Relaxed structures: Fm-3m NaF(100) on I4/mmm Na4OI2(001)

10 cells of NaF(100) on 5 of Na4OI2(001), with [021] along [2-10]; the film is strained by +1.2% and +1.2% in the plane and −0.2% along its normal. The learned potential PET-MAD placed the film on the substrate, for up to three pairs of terminations. DFT then relaxed up to 6 Å on each side of the interface, with the rest of the substrate held and the rest of the film rigid, and the same atoms of each slab alone.

The interface (80 F, 30 I, 140 Na and 15 O atoms), relaxed in r2SCAN+rVV10:
265
Lattice="4.6013 9.2026 0 -9.2026 4.6013 0 0 0 53.76" pbc="T T F"
I -2.303 2.3 7.121
I -6.904 6.901 7.121
I -2.303 6.901 7.121
I 2.298 6.901 7.121
I -2.303 11.502 7.121
Na -9.201 4.6 7.318
Na -4.6 4.6 7.318
Na 0.001 4.6 7.318
Na -4.6 9.201 7.318
Na 0.001 9.201 7.318
Na -0.006 2.302 9.548
Na -6.895 4.606 9.544
Na -2.294 4.606 9.544
Na -4.607 6.904 9.548
Na -0.006 6.904 9.548
Na -6.895 9.208 9.544
Na -2.294 9.208 9.544
Na 2.307 9.208 9.544
Na -4.607 11.505 9.548
Na -0.006 11.505 9.548
O -9.199 4.604 9.553
O -4.597 4.604 9.553
O 0.004 4.604 9.553
O -4.597 9.205 9.553
O 0.004 9.205 9.553
Na 0 0 11.798
Na -4.601 4.601 11.798
Na 0 4.601 11.798
Na -4.601 9.203 11.798
Na 0 9.203 11.798
I -2.301 2.301 11.946
I -6.902 6.902 11.946
I -2.301 6.902 11.946
I 2.301 6.902 11.946
I -2.301 11.503 11.946
I 0 0 15.015
I -4.601 4.601 15.015
I 0 4.601 15.015
I -4.601 9.203 15.015
I 0 9.203 15.015
Na -2.301 2.301 15.163
Na -6.902 6.902 15.163
Na -2.301 6.902 15.163
Na 2.301 6.902 15.163
Na -2.301 11.503 15.163
Na -4.601 2.301 17.419
O -2.301 2.301 17.419
Na 0 2.301 17.419
Na -6.902 4.601 17.419
Na -2.301 4.601 17.419
Na 2.301 4.601 17.419
O -6.902 6.902 17.419
Na -4.601 6.902 17.419
O -2.301 6.902 17.419
Na 0 6.902 17.419
O 2.301 6.902 17.419
Na -2.301 9.203 17.419
Na 2.301 9.203 17.419
Na -4.601 11.503 17.419
O -2.301 11.503 17.419
Na -2.301 2.301 19.675
Na -6.902 6.902 19.675
Na -2.301 6.902 19.675
Na 2.301 6.902 19.675
Na -2.301 11.503 19.675
I 0 0 19.822
I -4.601 4.601 19.822
I 0 4.601 19.822
I -4.601 9.203 19.822
I 0 9.203 19.822
I -2.301 2.301 22.892
I -6.902 6.902 22.892
I -2.301 6.902 22.892
I 2.301 6.902 22.892
I -2.301 11.503 22.892
Na 0 0 23.039
Na -4.601 4.601 23.039
Na 0 4.601 23.039
Na -4.601 9.203 23.039
Na 0 9.203 23.039
Na -6.898 4.609 25.25
O -0.002 0.001 25.277
Na -0.001 2.302 25.273
O -4.602 4.604 25.278
Na -2.305 4.592 25.252
O 0.001 4.6 25.277
Na -4.608 6.915 25.283
Na 0.007 6.904 25.256
Na -6.889 9.202 25.306
O -4.595 9.209 25.317
Na -2.302 9.206 25.269
O -0.004 9.197 25.303
Na 2.291 9.206 25.296
Na -4.606 11.497 25.272
Na 0.007 11.498 25.288
Na -4.602 4.623 27.509
Na -0.019 4.636 27.494
Na -4.582 13.773 27.488
I -2.306 6.872 27.579
Na -4.522 9.217 27.629
Na -0.075 9.168 27.577
I -2.279 11.538 27.604
I -2.314 2.292 27.692
I -6.904 6.915 27.674
I 2.299 6.902 27.674
F -4.045 9.281 30.418
F -0.703 8.882 30.51
Na -2.585 7.429 30.623
Na -2.153 10.717 30.632
F -4.888 2.9 30.721
Na -6.327 4.691 30.747
F -1.151 5.576 30.716
F -4.445 6.021 30.672
Na 0.662 6.996 30.687
Na -5.871 7.855 30.696
Na 1.129 10.288 30.742
Na -5.416 11.162 30.682
F -3.593 12.559 30.737
Na -3.008 4.223 30.752
F 1.987 5.111 30.765
F 2.459 8.436 30.799
Na -0.333 0.588 30.881
F -1.639 2.419 30.913
Na 0.186 3.731 30.857
F -7.703 6.495 30.883
F -2.598 7.48 32.917
Na -0.752 8.847 32.927
Na -3.993 9.296 32.925
F -2.156 10.66 32.929
Na -4.904 2.864 32.99
F -3.058 4.255 33.029
F -6.283 4.685 33.026
Na 2.003 5.157 33.012
Na -1.211 5.622 32.993
Na -4.441 6.069 32.969
F 0.612 7.011 32.987
F -5.8 7.915 32.989
Na 2.453 8.38 33.031
F 1.06 10.226 33.021
F -5.358 11.124 32.983
Na -3.531 12.516 33.004
F -0.307 0.548 33.102
Na -1.684 2.405 33.099
F 0.17 3.785 33.089
Na -7.658 6.531 33.081
Na -0.299 0.55 35.321
F -1.688 2.4 35.328
F -4.907 2.853 35.283
Na 0.16 3.787 35.315
Na -3.068 4.246 35.291
Na -6.277 4.694 35.29
F 2.006 5.164 35.292
F -1.227 5.631 35.285
F -4.439 6.086 35.276
F -7.654 6.541 35.321
Na 0.613 7.002 35.276
Na -2.603 7.466 35.251
Na -5.812 7.924 35.278
F 2.455 8.372 35.3
F -0.769 8.838 35.259
F -3.977 9.3 35.256
Na 1.069 10.215 35.289
Na -2.142 10.672 35.256
Na -5.357 11.136 35.276
F -3.516 12.509 35.289
F -0.301 0.558 37.569
Na -1.681 2.398 37.569
Na -4.902 2.858 37.569
F 0.159 3.779 37.569
F -3.062 4.239 37.569
F -6.283 4.699 37.569
Na 2 5.159 37.569
Na -1.221 5.619 37.569
Na -4.442 6.079 37.569
Na -7.663 6.539 37.569
F 0.619 7 37.569
F -2.602 7.46 37.569
F -5.823 7.92 37.569
Na 2.46 8.38 37.569
Na -0.761 8.84 37.569
Na -3.982 9.3 37.569
F 1.079 10.22 37.569
F -2.142 10.681 37.569
F -5.362 11.141 37.569
Na -3.522 12.521 37.569
Na -0.301 0.558 39.838
F -1.681 2.398 39.838
F -4.902 2.858 39.838
Na 0.159 3.779 39.838
Na -3.062 4.239 39.838
Na -6.283 4.699 39.838
F 2 5.159 39.838
F -1.221 5.619 39.838
F -4.442 6.079 39.838
F -7.663 6.539 39.838
Na 0.619 7 39.838
Na -2.602 7.46 39.838
Na -5.823 7.92 39.838
F 2.46 8.38 39.838
F -0.761 8.84 39.838
F -3.982 9.3 39.838
Na 1.079 10.22 39.838
Na -2.142 10.681 39.838
Na -5.362 11.141 39.838
F -3.522 12.521 39.838
F -0.301 0.558 42.107
Na -1.681 2.398 42.107
Na -4.902 2.858 42.107
F 0.159 3.779 42.107
F -3.062 4.239 42.107
F -6.283 4.699 42.107
Na 2 5.159 42.107
Na -1.221 5.619 42.107
Na -4.442 6.079 42.107
Na -7.663 6.539 42.107
F 0.619 7 42.107
F -2.602 7.46 42.107
F -5.823 7.92 42.107
Na 2.46 8.38 42.107
Na -0.761 8.84 42.107
Na -3.982 9.3 42.107
F 1.079 10.22 42.107
F -2.142 10.681 42.107
F -5.362 11.141 42.107
Na -3.522 12.521 42.107
Na -0.295 0.561 44.392
F -1.675 2.401 44.387
F -4.896 2.861 44.387
Na 0.165 3.782 44.392
Na -3.056 4.242 44.392
Na -6.277 4.702 44.392
F 2.006 5.162 44.387
F -1.215 5.622 44.387
F -4.436 6.082 44.387
F -7.657 6.543 44.387
Na 0.625 7.003 44.392
Na -2.596 7.463 44.392
Na -5.817 7.923 44.392
F 2.466 8.383 44.387
F -0.755 8.843 44.387
F -3.975 9.303 44.387
Na 1.085 10.224 44.392
Na -2.136 10.684 44.392
Na -5.357 11.144 44.392
F -3.515 12.524 44.387
F -0.3 0.556 46.692
Na -1.682 2.396 46.659
Na -4.902 2.856 46.659
F 0.16 3.776 46.692
F -3.061 4.237 46.692
F -6.282 4.697 46.692
Na 2 5.156 46.659
Na -1.221 5.617 46.659
Na -4.442 6.077 46.659
Na -7.663 6.537 46.659
F 0.62 6.997 46.692
F -2.6 7.457 46.692
F -5.821 7.918 46.692
Na 2.46 8.377 46.659
Na -0.761 8.837 46.659
Na -3.982 9.297 46.659
F 1.081 10.218 46.692
F -2.14 10.678 46.692
F -5.361 11.139 46.692
Na -3.522 12.518 46.659

The strained slab of Fm-3m NaF(100) alone (80 F and 80 Na atoms), relaxed in r2SCAN+rVV10:
160
Lattice="4.6013 9.2026 0 -9.2026 4.6013 0 0 0 30.24" pbc="T T F"
F -1.681 2.4 7.14
F -4.901 2.86 7.14
F 2.001 5.162 7.139
F -1.221 5.622 7.14
F -4.441 6.082 7.14
F -7.662 6.542 7.14
F 2.461 8.382 7.14
F -0.761 8.842 7.14
F -3.981 9.303 7.141
F -3.52 12.523 7.14
Na -0.3 0.56 7.159
Na 0.16 3.781 7.158
Na -3.061 4.241 7.156
Na -6.282 4.701 7.156
Na 0.62 7.002 7.156
Na -2.601 7.463 7.157
Na -5.822 7.922 7.156
Na 1.08 10.223 7.156
Na -2.141 10.681 7.157
Na -5.361 11.143 7.156
F -0.299 0.561 9.431
Na -1.68 2.402 9.429
Na -4.903 2.862 9.427
F 0.16 3.783 9.431
F -3.061 4.243 9.431
F -6.281 4.703 9.431
Na 2.001 5.163 9.427
Na -1.222 5.624 9.427
Na -4.442 6.083 9.426
Na -7.663 6.543 9.429
F 0.62 7.003 9.431
F -2.601 7.464 9.432
F -5.821 7.925 9.431
Na 2.46 8.383 9.428
Na -0.761 8.844 9.428
Na -3.981 9.304 9.428
F 1.08 10.224 9.431
F -2.14 10.684 9.431
F -5.361 11.145 9.431
Na -3.521 12.524 9.427
Na -0.3 0.563 11.713
F -1.68 2.404 11.712
F -4.901 2.864 11.712
Na 0.16 3.785 11.713
Na -3.061 4.245 11.712
Na -6.281 4.705 11.712
F 2.002 5.165 11.712
F -1.22 5.625 11.712
F -4.441 6.085 11.712
F -7.662 6.546 11.712
Na 0.62 7.005 11.712
Na -2.601 7.465 11.712
Na -5.821 7.926 11.712
F 2.461 8.386 11.712
F -0.759 8.846 11.712
F -3.98 9.306 11.712
Na 1.08 10.226 11.712
Na -2.14 10.686 11.712
Na -5.361 11.147 11.712
F -3.52 12.527 11.712
F -0.299 0.565 13.993
Na -1.68 2.405 13.993
Na -4.9 2.866 13.993
F 0.161 3.786 13.993
F -3.06 4.246 13.993
F -6.281 4.706 13.993
Na 2.002 5.166 13.993
Na -1.219 5.626 13.993
Na -4.44 6.087 13.993
Na -7.661 6.547 13.993
F 0.621 7.007 13.993
F -2.6 7.467 13.993
F -5.821 7.927 13.993
Na 2.462 8.387 13.993
Na -0.759 8.847 13.993
Na -3.98 9.307 13.993
F 1.081 10.228 13.993
F -2.14 10.688 13.993
F -5.361 11.148 13.993
Na -3.52 12.528 13.993
Na -0.299 0.565 16.262
F -1.68 2.405 16.262
F -4.9 2.866 16.262
Na 0.161 3.786 16.262
Na -3.06 4.246 16.262
Na -6.281 4.706 16.262
F 2.002 5.166 16.262
F -1.219 5.626 16.262
F -4.44 6.087 16.262
F -7.661 6.547 16.262
Na 0.621 7.007 16.262
Na -2.6 7.467 16.262
Na -5.821 7.927 16.262
F 2.462 8.387 16.262
F -0.759 8.847 16.262
F -3.98 9.307 16.262
Na 1.081 10.228 16.262
Na -2.14 10.688 16.262
Na -5.361 11.148 16.262
F -3.52 12.528 16.262
F -0.299 0.565 18.531
Na -1.68 2.405 18.531
Na -4.9 2.866 18.531
F 0.161 3.786 18.531
F -3.06 4.246 18.531
F -6.281 4.706 18.531
Na 2.002 5.166 18.531
Na -1.219 5.626 18.531
Na -4.44 6.087 18.531
Na -7.661 6.547 18.531
F 0.621 7.007 18.531
F -2.6 7.467 18.531
F -5.821 7.927 18.531
Na 2.462 8.387 18.531
Na -0.759 8.847 18.531
Na -3.98 9.307 18.531
F 1.081 10.228 18.531
F -2.14 10.688 18.531
F -5.361 11.148 18.531
Na -3.52 12.528 18.531
Na -0.293 0.568 20.816
F -1.673 2.409 20.811
F -4.894 2.869 20.811
Na 0.167 3.789 20.816
Na -3.054 4.249 20.816
Na -6.275 4.709 20.816
F 2.008 5.169 20.811
F -1.213 5.63 20.811
F -4.434 6.09 20.811
F -7.655 6.55 20.811
Na 0.627 7.01 20.816
Na -2.594 7.47 20.816
Na -5.815 7.93 20.816
F 2.468 8.39 20.811
F -0.753 8.85 20.811
F -3.974 9.311 20.811
Na 1.087 10.231 20.816
Na -2.134 10.691 20.816
Na -5.355 11.151 20.816
F -3.513 12.531 20.811
F -0.298 0.563 23.115
Na -1.68 2.403 23.082
Na -4.901 2.863 23.082
F 0.162 3.784 23.115
F -3.059 4.244 23.115
F -6.28 4.704 23.115
Na 2.002 5.164 23.082
Na -1.219 5.624 23.082
Na -4.44 6.084 23.082
Na -7.661 6.544 23.082
F 0.622 7.005 23.115
F -2.599 7.465 23.115
F -5.819 7.925 23.115
Na 2.462 8.384 23.082
Na -0.759 8.845 23.082
Na -3.98 9.305 23.082
F 1.082 10.226 23.115
F -2.139 10.686 23.115
F -5.359 11.146 23.115
Na -3.52 12.526 23.082
